Relaxed point defects in InGaAgAuO4 (P2/c)

Each is one defect in a periodic cell, named by the atoms that it adds and removes. Nearby atoms may have rearranged, and its site needn't be the most stable one. Unless it was free, the lattice is the bulk crystal's, which may come from another functional.

One Ag vacancy (Ag7Au8Ga8In8O32, charge -1), relaxed in r2SCAN:
63
Lattice="4.9312 -6.3057 5.2089 4.9312 6.3057 5.2089 -3.1066 0 10.4167" pbc="T T T"
O 0.066 0.905 3.389
Au 2.088 -2.422 3.898
Ag 2.106 0.845 3.898
O 4.133 0.906 4.424
O 4.051 -2.481 4.531
O 4.024 3.809 4.541
O -0.724 -0.9 5.982
In 4.551 -5.487 6.504
Ga 4.582 -2.351 6.512
Ag 1.297 -0.831 6.509
In 4.621 0.78 6.523
Au 1.301 2.395 6.504
Ga 4.542 3.92 6.497
O 3.32 -0.898 7.037
O 3.277 -3.813 7.14
O 3.283 2.452 7.133
O 5.034 -2.482 8.508
O 5.048 3.825 8.472
O -1.531 0.904 8.597
O 4.97 0.908 8.637
Ga 3.775 -3.927 9.119
Au 0.51 -2.422 9.119
Au 6.996 -2.449 9.119
In 3.749 -0.815 9.119
Ag 0.497 0.851 9.115
Ga 3.756 2.379 9.112
In 3.78 5.491 9.109
Ag 6.983 0.885 9.178
O 2.533 0.907 9.634
O 9.015 0.924 9.629
O 2.496 3.824 9.721
O 2.481 -2.48 9.756
O 4.247 -3.855 11.096
O 4.252 2.492 11.093
O -2.294 -0.906 11.166
O 4.194 -0.912 11.213
In 2.908 -5.525 11.708
Ga 2.984 -2.386 11.731
Ag 6.23 -0.878 11.715
Ag -0.255 -0.823 11.716
In 2.976 0.818 11.727
Au -0.251 2.461 11.714
Au 6.233 2.458 11.718
Ga 2.946 3.955 11.719
O 8.264 -0.909 12.225
O 1.703 -3.814 12.35
O 1.784 -0.904 12.272
O 1.706 2.476 12.356
O 3.504 -2.498 13.687
O 3.477 3.826 13.7
O 3.447 0.921 13.81
Ga 2.21 -3.925 14.324
Au 5.467 -2.445 14.305
Ag 5.479 0.882 14.263
Ga 2.215 2.38 14.324
In 2.134 5.489 14.266
In 2.29 -0.818 14.382
O 7.489 0.91 14.803
O 2.718 -3.831 16.294
O 2.719 2.493 16.298
O 2.68 -0.928 16.446
Au 4.679 2.476 16.923
O 6.672 -0.926 17.41

One Ga vacancy (Ag8Au8Ga7In8O32, charge -3), loosely relaxed in r2SCAN:
63
Lattice="4.9312 -6.3057 5.2089 4.9312 6.3057 5.2089 -3.1066 0 10.4167" pbc="T T T"
O 0.058 0.882 3.423
Au 2.09 -2.451 3.846
Ag 2.078 0.858 3.904
O 4.041 -2.521 4.305
O 4.094 0.938 4.394
O 4.06 3.839 4.534
O -0.742 -0.946 5.977
In 4.543 -5.328 6.514
Ag 1.253 -0.815 6.513
In 4.544 0.8 6.515
Au 1.296 2.434 6.528
Ga 4.542 3.959 6.513
O 3.166 -0.628 7.079
O 3.272 2.524 7.147
O 3.11 -4.012 7.296
O 5.025 3.836 8.491
O -1.489 0.87 8.565
O 4.996 0.935 8.635
O 5.043 -2.523 8.716
In 3.794 -0.865 9.023
Ga 3.768 -3.915 9.111
Au 0.521 -2.425 9.137
Ag 0.545 0.829 9.083
Ag 7.014 0.857 9.12
Ga 3.763 2.37 9.113
In 3.753 5.5 9.085
Au 6.995 -2.455 9.178
O 2.561 0.91 9.644
O 9.032 0.886 9.603
O 2.485 3.829 9.738
O 2.468 -2.476 9.781
O 4.25 -3.858 11.131
O 4.242 2.484 11.085
O -2.288 -0.872 11.237
O 4.196 -0.907 11.187
In 2.99 -5.518 11.721
Ga 2.989 -2.379 11.721
Ag -0.252 -0.836 11.743
Ag 6.23 -0.833 11.697
In 2.989 0.787 11.721
Au -0.199 2.369 11.652
Ga 2.988 3.907 11.72
Au 6.183 2.368 11.784
O 8.269 -0.867 12.204
O 1.731 -3.858 12.311
O 1.783 -0.906 12.253
O 1.737 2.484 12.358
O 3.511 -2.478 13.66
O 3.494 3.828 13.703
O 3.419 0.905 13.799
Ga 2.213 -3.914 14.334
Au 5.459 -2.429 14.299
Ga 2.217 2.371 14.33
In 2.184 -0.865 14.416
Ag 5.438 0.831 14.356
In 2.229 5.5 14.357
O 7.471 0.872 14.878
O 2.87 -4.012 16.149
O 2.706 2.522 16.296
O 2.806 -0.639 16.365
Ag 4.722 -0.816 16.929
Au 4.685 2.432 16.913
O 6.719 -0.943 17.465

One Au vacancy (Ag8Au7Ga8In8O32, charge -1), loosely relaxed in r2SCAN:
63
Lattice="4.9312 -6.3057 5.2089 4.9312 6.3057 5.2089 -3.1066 0 10.4167" pbc="T T T"
O 0.054 0.9 3.42
Au 2.055 -2.407 3.882
Ag 2.071 0.848 3.947
O 4.101 0.909 4.406
O 4.003 -2.434 4.501
O 4.037 3.83 4.536
O -0.739 -0.925 6.001
In 4.597 -5.455 6.509
Ga 4.561 -2.411 6.492
Ag 1.301 -0.885 6.506
In 4.547 0.809 6.494
Au 1.304 2.436 6.507
Ga 4.537 3.932 6.495
O 3.34 -0.922 7.02
O 3.27 2.48 7.131
O 3.247 -3.834 7.178
O 5.047 -2.486 8.5
O 5.024 3.829 8.467
O -1.499 0.905 8.617
O 4.983 0.908 8.587
Ga 3.769 -3.927 9.124
Au 0.548 -2.409 9.13
Au 7.015 -2.45 9.096
In 3.782 -0.815 9.117
Ag 0.537 0.844 9.059
Ag 7.007 0.849 9.099
Ga 3.768 2.378 9.108
In 3.752 5.49 9.113
O 2.552 0.904 9.601
O 9.02 0.882 9.608
O 2.485 3.82 9.732
O 2.508 -2.477 9.764
O 4.265 -3.826 11.102
O 4.287 2.47 11.055
O -2.277 -0.912 11.213
O 4.19 -0.88 11.22
In 2.985 -5.496 11.736
Ga 2.994 -2.374 11.735
Ag -0.253 -0.934 11.717
Ag 6.228 -0.826 11.724
In 2.934 0.851 11.722
Au 6.234 2.412 11.719
Ga 2.969 3.895 11.737
O 1.77 -0.911 12.227
O 8.269 -0.878 12.219
O 1.717 -3.828 12.37
O 1.791 2.506 12.372
O 3.495 -2.477 13.695
O 3.529 3.871 13.727
O 3.443 0.88 13.832
Au 5.449 -2.457 14.339
In 2.217 -0.814 14.324
Ag 5.458 0.852 14.343
Ga 2.21 2.384 14.269
In 2.21 5.491 14.324
Ga 2.217 -3.923 14.379
O 7.484 0.91 14.85
O 2.634 -3.801 16.275
O 2.709 2.477 16.279
O 2.655 -0.908 16.417
Ag 4.679 -0.935 16.923
Au 4.68 2.408 16.927
O 6.702 -0.905 17.438

One In vacancy (Ag8Au8Ga8In7O32, charge -3), loosely relaxed in r2SCAN:
63
Lattice="4.9312 -6.3057 5.2089 4.9312 6.3057 5.2089 -3.1066 0 10.4167" pbc="T T T"
O 0.094 0.935 3.568
Au 2.072 -2.441 3.909
Ag 2.092 0.867 3.884
O 4.117 0.901 4.39
O 4.032 -2.45 4.524
O 4.04 3.794 4.52
O -0.739 -0.899 5.953
Ga 4.542 -2.504 6.507
Ag 1.294 -0.832 6.473
In 4.541 0.793 6.51
Au 1.292 2.412 6.517
Ga 4.539 3.957 6.509
O 3.326 -0.902 7.005
O 3.265 2.418 7.147
O 3.215 -3.726 7.206
O 5.055 -2.453 8.49
O 5.044 3.793 8.496
O -1.478 0.914 8.593
O 4.972 0.898 8.628
Ga 3.796 -3.97 9.038
In 3.813 5.576 8.975
Au 0.511 -2.404 9.127
Au 7.011 -2.44 9.109
In 3.752 -0.829 9.094
Ag 0.525 0.868 9.126
Ag 6.999 0.87 9.133
Ga 3.765 2.401 9.115
O 2.55 0.915 9.627
O 2.502 3.852 9.74
O 2.481 -2.457 9.761
O 4.253 -3.801 11.1
O 4.261 2.486 11.096
O -2.211 -1.071 11.208
O 4.199 -0.884 11.197
In 2.989 -5.49 11.718
Ga 2.987 -2.377 11.715
Ag -0.262 -0.869 11.75
Ag 6.236 -0.871 11.688
In 2.99 0.83 11.718
Au -0.259 2.47 11.684
Ga 2.988 3.967 11.718
Au 6.242 2.463 11.753
O 8.187 -1.063 12.225
O 1.778 -0.881 12.235
O 1.726 -3.8 12.332
O 1.721 2.486 12.34
O 3.498 -2.459 13.669
O 3.477 3.852 13.695
O 3.433 0.912 13.808
Au 5.468 -2.402 14.306
In 2.229 -0.828 14.338
Ag 5.458 0.869 14.309
Ga 2.217 2.401 14.321
Ga 2.19 -3.967 14.396
In 2.162 5.579 14.459
O 7.46 0.919 14.841
O 2.769 -3.722 16.227
O 2.713 2.415 16.289
O 2.648 -0.904 16.428
Au 4.688 2.411 16.917
Ag 4.68 -0.832 16.962
O 6.715 -0.896 17.481
O 5.89 0.944 19.872

One interstitial O atom (Ag8Au8Ga8In8O33, charge -2), loosely relaxed in r2SCAN:
65
Lattice="4.9312 -6.3057 5.2089 4.9312 6.3057 5.2089 -3.1066 0 10.4167" pbc="T T T"
O 0.88 -0.906 0.935
O 0.087 0.862 3.434
Au 2.069 -2.401 3.907
Ag 2.102 0.819 3.916
O 4.135 0.917 4.383
O 4.064 -2.462 4.495
O 4.103 3.821 4.632
Ga 4.541 -2.361 6.46
Ag 1.197 -0.896 6.509
In 4.519 0.803 6.477
Au 1.318 2.395 6.521
In 4.572 -5.474 6.581
Ga 4.555 3.914 6.579
O 3.298 -0.907 6.995
O 3.354 -3.765 7.106
O 3.303 2.443 7.134
O 5.125 -2.444 8.469
O -1.485 0.933 8.508
O 5.025 3.86 8.516
O 5.059 0.867 8.559
Ag 0.57 0.802 9.014
Ga 3.933 -3.854 9.144
Au 0.577 -2.425 9.131
In 3.808 -0.816 9.098
Ag 7.098 0.823 9.119
Ga 3.885 2.318 9.135
In 3.453 5.515 9.14
Au 7.093 -2.414 9.153
O 2.628 -5.08 9.457
O 2.603 0.826 9.613
O 9.113 0.916 9.708
O 2.539 3.516 9.681
O 2.543 -2.395 9.765
O 4.285 -3.839 11.119
O 4.383 2.387 11.061
O 4.257 -0.909 11.211
O 4.063 5.38 11.208
In 2.686 -5.567 11.597
Ga 2.663 4.075 11.595
Ga 3.038 -2.39 11.707
Ag 6.264 -0.865 11.684
In 3.049 0.85 11.7
Au -0.24 2.443 11.719
Au 6.314 2.416 11.696
Ag -0.188 -0.843 11.78
O 1.839 -0.885 12.216
O 8.266 -0.901 12.23
O 1.695 -3.8 12.344
O 1.725 2.5 12.34
O 3.486 -2.495 13.673
O 3.422 0.931 13.797
O 3.544 3.802 13.758
Ag 5.493 0.963 14.202
Ga 2.248 -3.943 14.306
Au 5.474 -2.614 14.257
In 2.271 -0.806 14.299
Ga 2.255 2.419 14.328
In 2.438 5.509 14.498
O 6.443 -0.719 15.513
O 2.747 -3.809 16.289
O 2.724 2.463 16.332
O 2.634 -0.902 16.394
Au 4.668 2.448 16.95
Ag 4.625 -0.822 17.084
O 6.589 -0.961 17.866

One interstitial O atom (Ag8Au8Ga8In8O33, charge -1, atomic moments summing to 0.9 μB), loosely relaxed in r2SCAN:
65
Lattice="4.9312 -6.3057 5.2089 4.9312 6.3057 5.2089 -3.1066 0 10.4167" pbc="T T T"
O 0.138 0.893 3.407
Au 2.167 -2.392 3.914
Ag 2.191 0.788 3.888
O 4.142 -2.429 4.533
O 4.076 3.826 4.565
O -0.716 -0.908 5.995
O 5.723 -0.906 6.18
In 4.617 -5.489 6.534
Ga 4.531 -2.371 6.503
Ag 1.292 -0.866 6.526
In 4.51 0.803 6.503
Au 1.341 2.432 6.509
Ga 4.606 3.927 6.535
O 3.31 -3.833 7.145
O 3.292 -0.917 7.067
O 3.304 2.494 7.153
O 5.058 -2.498 8.512
O 5.106 3.836 8.498
O -1.497 0.887 8.606
O 4.999 0.916 8.609
Ga 3.841 -3.929 9.139
Au 0.549 -2.384 9.143
In 3.814 -0.816 9.137
Ag 0.543 0.783 9.107
Ag 7.031 0.88 9.131
Ga 3.824 2.382 9.136
In 3.794 5.493 9.116
Au 7.026 -2.463 9.158
O 2.581 0.898 9.631
O 9.059 0.91 9.662
O 2.555 3.792 9.726
O 2.522 -2.465 9.776
O 4.308 -3.837 11.096
O 4.301 2.483 11.095
O -2.207 -0.911 11.229
O 4.236 -0.899 11.225
In 2.981 -5.497 11.716
Ga 3.004 -2.388 11.73
Ag 6.277 -0.827 11.704
In 2.958 0.82 11.719
Au 6.277 2.448 11.694
Au -0.243 2.468 11.718
Ga 3.009 3.934 11.731
Ag -0.165 -0.878 11.809
O 8.313 -0.9 12.228
O 1.699 -3.855 12.332
O 1.708 2.529 12.335
O 1.872 -0.921 12.358
O 3.538 -2.663 13.616
O 3.466 1.101 13.722
O 3.52 3.87 13.702
Ag 5.568 1.097 14.114
Au 5.526 -2.673 14.218
Ga 2.207 -3.929 14.316
Ga 2.217 2.398 14.322
In 2.251 5.497 14.346
In 2.698 -0.795 14.451
O 1.116 0.847 14.824
O 7.58 0.939 14.824
O 4.857 -0.813 14.956
O 2.735 -3.818 16.302
O 2.721 2.476 16.314
Au 4.678 2.412 16.927
Ag 4.641 -0.822 17.248
O 6.748 -0.904 17.481

One interstitial Ag atom (Ag9Au8Ga8In8O32, charge +1), loosely relaxed in r2SCAN:
65
Lattice="4.9312 -6.3057 5.2089 4.9312 6.3057 5.2089 -3.1066 0 10.4167" pbc="T T T"
O 0.094 0.889 3.389
Au 2.14 -2.37 3.845
Ag 2.135 0.733 3.88
O 4.165 0.878 4.405
O 4.096 -2.471 4.513
O 4.079 3.756 4.58
O -0.701 -0.908 5.987
In 4.601 -5.498 6.512
Ga 4.599 -2.382 6.495
Ag 1.339 -0.784 6.515
In 4.597 0.796 6.505
Ga 4.597 3.909 6.519
Au 1.328 2.355 6.563
O 3.385 -0.914 7.027
O 3.319 -3.799 7.095
O 3.31 2.45 7.15
O 5.082 -2.533 8.532
O 5.09 3.832 8.466
O -1.475 0.879 8.614
O 5.037 0.905 8.614
Ga 3.803 -3.938 9.113
Au 0.552 -2.376 9.114
In 3.823 -0.826 9.116
Ag 0.553 0.79 9.136
Ga 3.805 2.37 9.101
In 3.793 5.487 9.099
Au 6.987 -2.708 9.348
Ag 7.017 1.031 9.253
O 2.592 0.895 9.615
O 9.065 0.913 9.633
O 2.521 -2.477 9.742
O 2.514 3.81 9.719
O 4.302 -3.844 11.099
O 4.312 2.514 11.051
O -2.241 -0.925 11.195
O 4.25 -0.915 11.21
Au 6.329 2.637 11.53
In 3.037 -5.497 11.724
Ga 3.021 -2.388 11.704
Ag -0.209 -0.872 11.698
Ag 6.279 -0.917 11.689
In 3.017 0.815 11.698
Au -0.207 2.455 11.721
Ga 3.012 3.932 11.708
O 1.819 -0.915 12.221
O 8.297 -0.917 12.21
O 1.749 -3.842 12.346
O 1.758 2.485 12.345
Ag 5.674 1.202 13.617
O 3.536 -2.518 13.67
O 3.517 3.835 13.687
O 3.498 0.907 13.794
Ga 2.257 -3.94 14.321
Au 5.503 -2.553 14.258
In 2.281 -0.828 14.311
Ga 2.269 2.358 14.321
In 2.226 5.473 14.322
O 7.51 0.914 14.809
Ag 5.171 -0.215 15.648
O 2.764 -3.825 16.292
O 2.779 2.45 16.299
O 2.726 -0.921 16.42
Au 4.732 2.405 16.917
O 6.7 -0.908 17.414
Ag 4.415 -0.989 17.92

One interstitial Ga atom (Ag8Au8Ga9In8O32, charge +3), loosely relaxed in r2SCAN:
65
Lattice="4.9312 -6.3057 5.2089 4.9312 6.3057 5.2089 -3.1066 0 10.4167" pbc="T T T"
O 0.043 0.919 3.368
Au 2.058 -2.456 3.949
Ag 2.068 0.844 3.921
O 4.109 0.911 4.421
O 4.029 -2.477 4.573
O 4.016 3.807 4.59
O -0.72 -0.885 6.013
Ag 1.323 -0.924 6.413
In 4.394 -5.445 6.521
Ga 4.5 -2.343 6.535
In 4.512 0.813 6.515
Au 1.305 2.487 6.46
Ga 4.505 3.868 6.538
O 3.302 -0.891 7.04
O 3.243 2.479 7.148
O 3.233 -3.777 7.153
O 5.037 -2.479 8.478
O 5.05 3.837 8.469
Ag 0.777 0.812 8.57
O 4.962 0.921 8.602
O -1.484 0.861 8.759
Ga 3.749 -3.912 9.12
Au 0.491 -2.368 9.139
Au 6.98 -2.437 9.133
In 3.777 -0.807 9.142
Ag 6.965 0.878 9.13
Ga 3.761 2.387 9.135
In 3.77 5.503 9.108
O 9.002 0.935 9.613
O 2.559 0.918 9.655
O 2.495 3.841 9.742
O 2.465 -2.462 9.77
Ga -0.796 0.59 10.498
O 4.263 -3.822 11.089
O -2.15 -0.676 11.087
O 4.25 2.495 11.106
O 4.223 -0.896 11.234
In 3.002 -5.488 11.689
Ga 3.026 -2.372 11.726
Ag 6.254 -0.85 11.705
In 2.981 0.821 11.734
Au 6.203 2.45 11.736
Ga 3.014 3.941 11.716
Au -0.254 2.57 11.8
Ag -0.225 -1.269 11.992
O 8.311 -0.932 12.182
O 1.807 -0.929 12.265
O 1.727 -3.886 12.365
O 1.693 2.54 12.383
O 3.484 -2.519 13.709
O 3.454 3.875 13.71
O 3.436 0.929 13.816
In 1.978 5.445 14.236
Ga 2.125 -3.87 14.294
Au 5.457 -2.45 14.326
Ag 5.468 0.893 14.29
Ga 2.236 2.375 14.349
In 2.257 -0.801 14.353
O 7.483 0.914 14.81
O 2.738 -3.86 16.294
O 2.722 2.509 16.314
O 2.645 -0.919 16.443
Ag 4.665 -0.811 16.877
Au 4.686 2.291 16.93
O 6.686 -0.867 17.375

One interstitial Ga atom (Ag8Au8Ga9In8O32, charge +1), loosely relaxed in r2SCAN:
65
Lattice="4.9312 -6.3057 5.2089 4.9312 6.3057 5.2089 -3.1066 0 10.4167" pbc="T T T"
O 0.086 0.899 3.39
Au 2.134 -2.398 3.857
Ag 2.116 0.761 3.883
O 4.133 0.883 4.393
O 4.083 -2.477 4.514
O 4.058 3.784 4.548
O -0.655 -0.925 5.994
In 4.601 -5.505 6.506
Ga 4.57 -2.391 6.493
Ag 1.36 -0.831 6.517
In 4.573 0.794 6.49
Au 1.344 2.413 6.546
Ga 4.593 3.908 6.506
O 3.369 -0.921 7.041
O 3.302 -3.828 7.123
O 3.312 2.46 7.142
O 5.07 -2.524 8.51
O 5.097 3.817 8.46
O -1.479 0.866 8.645
O 5.031 0.899 8.605
Ga 3.79 -3.939 9.11
Au 0.538 -2.361 9.119
In 3.819 -0.829 9.123
Ga 3.817 2.364 9.097
In 3.837 5.476 9.098
Ag 0.549 0.81 9.163
Au 6.987 -2.636 9.271
Ag 6.997 1.029 9.278
O 2.591 0.898 9.603
O 9.048 0.914 9.625
O 2.512 -2.487 9.74
O 2.567 3.805 9.726
O 4.327 -3.807 11.076
O 4.32 2.474 11.07
O -2.256 -0.928 11.177
O 4.232 -0.907 11.216
Au 6.304 2.545 11.616
Ga 3.003 -2.385 11.708
Ag -0.232 -0.917 11.698
Ag 6.264 -0.873 11.706
In 2.97 0.81 11.691
Au -0.225 2.478 11.705
Ga 3.069 3.906 11.707
In 3.182 -5.47 11.763
O 1.791 -0.926 12.22
O 8.291 -0.915 12.217
O 1.773 -3.869 12.335
O 1.74 2.519 12.325
O 3.527 -2.518 13.668
O 3.498 3.863 13.674
O 3.438 0.925 13.762
Ag 5.589 1.187 13.815
Ga 2.239 -3.931 14.312
Au 5.517 -2.519 14.279
In 2.278 -0.822 14.312
Ga 2.237 2.365 14.308
In 2.184 5.481 14.296
O 7.519 0.866 14.874
Ga 5.517 -0.386 15.732
O 2.742 -3.831 16.289
O 2.75 2.449 16.277
O 2.67 -0.934 16.406
Au 4.735 2.355 16.893
O 6.726 -0.871 17.305
Ag 4.347 -0.862 17.816

One interstitial Ga atom (Ag8Au8Ga9In8O32, charge +2, atomic moments summing to 0.9 μB), loosely relaxed in r2SCAN:
65
Lattice="4.9312 -6.3057 5.2089 4.9312 6.3057 5.2089 -3.1066 0 10.4167" pbc="T T T"
O 0.07 0.901 3.406
Au 2.13 -2.409 3.866
Ag 2.108 0.78 3.894
O 4.133 0.887 4.388
O 4.082 -2.486 4.513
O 4.067 3.792 4.548
O -0.671 -0.925 5.997
In 4.593 -5.505 6.511
Ga 4.566 -2.395 6.49
Ag 1.36 -0.844 6.499
In 4.567 0.798 6.486
Au 1.346 2.431 6.544
Ga 4.594 3.91 6.507
O 3.371 -0.923 7.03
O 3.295 -3.831 7.129
O 3.31 2.466 7.143
O 5.07 -2.524 8.508
O 5.097 3.811 8.462
O -1.471 0.865 8.641
O 5.033 0.895 8.597
Ga 3.789 -3.932 9.104
Au 0.535 -2.329 9.113
In 3.819 -0.828 9.116
Ga 3.822 2.357 9.093
In 3.846 5.47 9.094
Au 6.998 -2.603 9.247
Ag 0.556 0.817 9.156
Ag 6.998 1.013 9.279
O 2.587 0.902 9.6
O 9.055 0.899 9.616
O 2.504 -2.491 9.737
O 2.545 3.807 9.725
O 4.327 -3.803 11.072
O 4.316 2.476 11.062
O -2.25 -0.926 11.197
O 4.233 -0.907 11.211
Au 6.29 2.514 11.646
Ga 3.007 -2.38 11.7
Ag -0.23 -0.912 11.716
Ag 6.267 -0.859 11.695
In 2.973 0.806 11.686
Au -0.225 2.47 11.71
Ga 3.073 3.895 11.706
In 3.203 -5.458 11.767
O 1.795 -0.928 12.222
O 8.289 -0.915 12.222
O 1.774 -3.87 12.336
O 1.743 2.519 12.324
O 3.537 -2.521 13.671
O 3.493 3.876 13.665
O 3.445 0.928 13.763
Ag 5.551 1.203 13.915
Ga 2.237 -3.936 14.318
Au 5.511 -2.515 14.28
In 2.266 -0.823 14.307
Ga 2.232 2.369 14.307
In 2.204 5.483 14.317
O 7.49 0.851 14.88
Ga 5.616 -0.444 15.73
O 2.741 -3.833 16.291
O 2.768 2.447 16.273
O 2.672 -0.931 16.395
Au 4.745 2.342 16.891
O 6.699 -0.861 17.279
Ag 4.326 -0.855 17.773

One interstitial Au atom (Ag8Au9Ga8In8O32, charge +1), relaxed in r2SCAN:
65
Lattice="4.9312 -6.3057 5.2089 4.9312 6.3057 5.2089 -3.1066 0 10.4167" pbc="T T T"
O 0.056 0.861 3.329
Au 2.082 -2.465 3.835
Ag 2.086 0.805 3.86
O 4.126 0.863 4.359
O 4.051 -2.507 4.47
O 4.026 3.8 4.452
O -0.739 -0.943 5.938
In 4.537 -5.528 6.446
Ga 4.552 -2.427 6.436
Ag 1.321 -0.857 6.404
In 4.589 0.794 6.436
Au 1.322 2.347 6.43
Ga 4.53 3.903 6.431
O 3.372 -0.93 6.914
O 3.269 -3.849 7.076
O 3.289 2.43 7.067
Ag 7.285 1.064 8.106
O 5.049 -2.526 8.404
O 5.048 3.783 8.411
O -1.523 0.856 8.505
O 5.031 0.862 8.547
Ga 3.779 -3.968 9.044
Au 7 -2.485 9.043
Au 0.544 -2.395 8.957
In 3.771 -0.857 9.023
Ag 0.529 0.73 9.014
Ga 3.795 2.324 9.043
In 3.778 5.443 9.052
O 2.571 0.857 9.546
O 9.013 0.885 9.547
O 2.499 -2.505 9.644
O 2.498 3.737 9.706
Ag 6.6 0.054 10.315
O 4.284 -3.868 11.007
O 4.294 2.437 11.028
O 4.232 -0.957 11.142
O -2.291 -0.928 11.134
In 2.981 -5.515 11.63
Ga 3.009 -2.41 11.633
In 3.014 0.768 11.644
Ga 2.999 3.874 11.643
Ag -0.257 -0.774 11.66
Au -0.265 2.323 11.704
Au 6.241 2.447 11.678
O 1.731 -3.811 12.218
O 1.786 -0.936 12.153
O 8.233 -0.948 12.159
O 1.717 2.423 12.288
Ag 6.033 -1.214 12.425
O 3.483 3.826 13.587
O 3.483 -2.558 13.661
O 3.439 0.877 13.744
In 2.224 -0.853 14.237
Ga 2.209 2.349 14.234
In 2.187 5.465 14.248
Ga 2.205 -3.968 14.255
Ag 5.448 0.888 14.3
Au 5.402 -2.69 14.456
O 7.486 0.869 14.752
O 2.71 -3.88 16.241
O 2.725 2.509 16.168
O 2.719 -0.962 16.342
Au 4.754 2.661 16.61
Au 4.702 -0.978 16.778
O 6.657 -0.954 17.325

One interstitial In atom (Ag8Au8Ga8In9O32, charge +3), loosely relaxed in r2SCAN:
65
Lattice="4.9312 -6.3057 5.2089 4.9312 6.3057 5.2089 -3.1066 0 10.4167" pbc="T T T"
O 0.043 0.882 3.366
Au 2.074 -2.475 3.879
Ag 2.067 0.828 3.868
O 4.095 0.876 4.375
O 4.054 -2.516 4.506
O 4.032 3.799 4.491
O -0.75 -0.945 5.973
Ag 1.327 -0.802 6.428
Au 1.319 2.365 6.42
In 4.516 -5.523 6.485
Ga 4.561 -2.419 6.473
In 4.562 0.801 6.46
Ga 4.538 3.903 6.48
O 3.393 -0.916 6.935
O 3.268 2.441 7.077
O 3.261 -3.803 7.156
O 5.078 -2.49 8.436
O 5.047 3.784 8.448
O -1.522 0.839 8.547
O 5.025 0.874 8.566
Ga 3.77 -3.952 9.083
Au 0.493 -2.406 9.141
Au 7.023 -2.44 9.053
In 3.781 -0.838 9.062
Ag 0.526 0.719 9.061
Ga 3.786 2.331 9.057
In 3.776 5.451 9.08
O 2.559 0.872 9.58
O 8.991 0.87 9.57
O 2.481 -2.495 9.705
O 2.48 3.742 9.651
Ag 6.744 1.041 10.038
O 4.277 -3.868 11.029
O 4.261 2.482 11.102
O 4.216 -0.952 11.175
O -2.296 -0.928 11.187
Ga 2.977 -2.413 11.646
In 2.994 -5.521 11.668
Ag -0.28 -0.874 11.69
In 3.009 0.774 11.673
Au -0.261 2.33 11.696
Ga 3.017 3.871 11.695
Ag 6.203 -1.014 11.767
Au 6.167 2.635 11.929
O 1.755 -0.938 12.153
O 8.233 -0.946 12.2
O 1.694 -3.86 12.289
O 1.699 2.431 12.313
O 3.492 -2.561 13.603
O 3.465 3.814 13.664
O 3.428 0.853 13.79
Au 5.501 -2.665 14.073
In 2.127 -0.852 14.226
Ga 2.186 -3.985 14.27
Ag 5.438 0.883 14.296
Ga 2.205 2.348 14.281
In 2.2 5.456 14.302
O 7.45 0.865 14.79
In 4.892 -1.324 16.136
O 2.722 2.466 16.242
O 2.717 -3.879 16.253
O 2.804 -0.973 16.336
Au 4.679 2.456 16.855
O 6.598 -0.981 17.319
Ag 4.277 0.137 18.208

One interstitial In atom (Ag8Au8Ga8In9O32, charge +1), loosely relaxed in r2SCAN:
65
Lattice="4.9312 -6.3057 5.2089 4.9312 6.3057 5.2089 -3.1066 0 10.4167" pbc="T T T"
O 0.045 0.918 3.412
Ag 2.046 0.953 3.974
Au 1.988 -2.666 4.129
O 4.08 0.922 4.416
O 4.02 3.839 4.531
O 4.005 -2.509 4.575
O -0.731 -0.911 6.002
Au 1.363 2.721 6.263
Ag 1.313 -1.006 6.39
In 4.528 -5.484 6.517
Ga 4.523 -2.37 6.525
In 4.517 0.829 6.509
Ga 4.545 3.943 6.512
O 3.293 -0.899 7.012
O 3.259 2.537 7.095
O 3.244 -3.832 7.167
Ag 0.801 1.059 8.113
O 5.027 -2.447 8.469
O 5.014 3.799 8.534
O 4.937 0.916 8.6
O -1.488 0.895 8.658
Au 7.009 -2.365 9.038
Ga 3.746 -3.91 9.112
Au 0.501 -2.427 9.11
In 3.739 -0.797 9.121
Ag 6.975 0.774 9.098
Ga 3.726 2.387 9.126
In 3.742 5.499 9.12
O 9.002 0.914 9.625
O 2.476 -2.46 9.746
O 2.492 0.917 9.653
O 2.462 3.831 9.749
In 0.108 0.108 10.39
O 4.268 -3.762 11.053
O 4.25 2.484 11.104
O -2.278 -0.895 11.197
O 4.199 -0.885 11.221
In 3.005 -5.469 11.728
Ga 2.97 -2.359 11.72
Ag 6.221 -0.733 11.742
Ga 2.962 3.938 11.722
In 3.035 0.836 11.765
Au 6.199 2.384 11.791
Au -0.274 2.506 11.755
O 1.744 -0.881 12.218
O 8.253 -0.89 12.242
O 1.71 -3.826 12.357
O 1.708 2.5 12.369
Ag -0.499 -1.141 12.566
O 3.462 -2.481 13.699
O 3.458 3.84 13.691
O 3.42 0.907 13.856
Ga 2.191 -3.924 14.334
Au 5.429 -2.439 14.323
In 2.191 -0.815 14.335
Ga 2.208 2.392 14.337
In 2.124 5.492 14.293
Ag 5.445 0.876 14.375
O 7.478 0.923 14.851
O 2.684 -3.811 16.314
O 2.705 2.488 16.304
O 2.624 -0.895 16.421
Ag 4.664 -0.819 16.881
Au 4.674 2.411 16.93
O 6.689 -0.873 17.408
